Relaxed structures from a DFT study of gaseous ZrCl4(PH3); name: tetrachloro(phosphine)zirconium

They can include metastable forms and fragments. An ion may have rearranged or come apart. Learned potentials proposed many of the starting structures.

The neutral form of ZrCl4(PH3) (4 Cl, 3 H, 1 P and 1 Zr atoms, singlet), relaxed in ωB97X-D3(BJ):
9
pbc="F F F"
Zr 0.23 0.969 0.912
Cl 0.66 2.627 2.501
Cl -0.325 -0.829 2.314
Cl -1.53 1.948 -0.29
Cl 2.308 0.882 -0.171
P -0.251 -1.039 -0.982
H -0.102 -0.727 -2.344
H -1.527 -1.629 -1.018
H 0.538 -2.201 -0.922

The cation of ZrCl4(PH3) (4 Cl, 3 H, 1 P and 1 Zr atoms, charge +1, doublet), relaxed in ωB97X-D3(BJ):
9
pbc="F F F"
Zr 0.3 1.199 1.022
Cl 0.667 2.708 2.687
Cl -0.353 -0.941 1.82
Cl -1.401 1.788 -0.431
Cl 2.163 0.776 -0.284
P -0.282 -1.124 -0.931
H -0.074 -0.593 -2.213
H -1.597 -1.594 -0.882
H 0.577 -2.218 -0.787

The anion of ZrCl4(PH3) (4 Cl, 3 H, 1 P and 1 Zr atoms, charge -1, doublet), relaxed in ωB97X-D3(BJ):
9
pbc="F F F"
Zr 0.25 0.921 0.905
Cl 0.927 2.49 2.665
Cl -0.699 -0.806 2.36
Cl -1.629 1.892 -0.352
Cl 2.243 1.152 -0.502
P -0.176 -1.041 -0.906
H -0.077 -0.725 -2.276
H -1.44 -1.664 -0.951
H 0.601 -2.219 -0.943

The neutral form of ZrCl3(PH3) (3 Cl, 3 H, 1 P and 1 Zr atoms, doublet), relaxed in ωB97X-D3(BJ):
8
pbc="F F F"
Zr -1.412 0.139 -0.334
Cl -1.102 2.369 0.4
Cl -2.5 0.011 -2.423
Cl -1.65 -1.835 0.955
P 1.182 -0.121 0.244
H 1.591 0.006 1.585
H 2.085 0.771 -0.357
H 1.806 -1.339 -0.071

The cation of ZrCl3(PH3) (3 Cl, 3 H, 1 P and 1 Zr atoms, charge +1, singlet), relaxed in ωB97X-D3(BJ):
8
pbc="F F F"
Zr -1.423 0.167 -0.122
Cl -1.587 2.282 0.711
Cl -1.616 -0.102 -2.377
Cl -2.093 -1.556 1.21
P 1.24 -0.147 0.107
H 1.738 -0.038 1.413
H 2.008 0.78 -0.613
H 1.732 -1.385 -0.328

The anion of ZrCl3(PH3) (3 Cl, 3 H, 1 P and 1 Zr atoms, charge -1, triplet), relaxed in ωB97X-D3(BJ):
8
pbc="F F F"
Zr -1.306 0.135 -0.075
Cl -1.648 2.519 0.44
Cl -1.8 -0.503 -2.403
Cl -2.138 -1.43 1.635
P 1.152 -0.121 0.068
H 1.778 -1.021 0.985
H 2.018 0.968 0.394
H 1.944 -0.547 -1.043
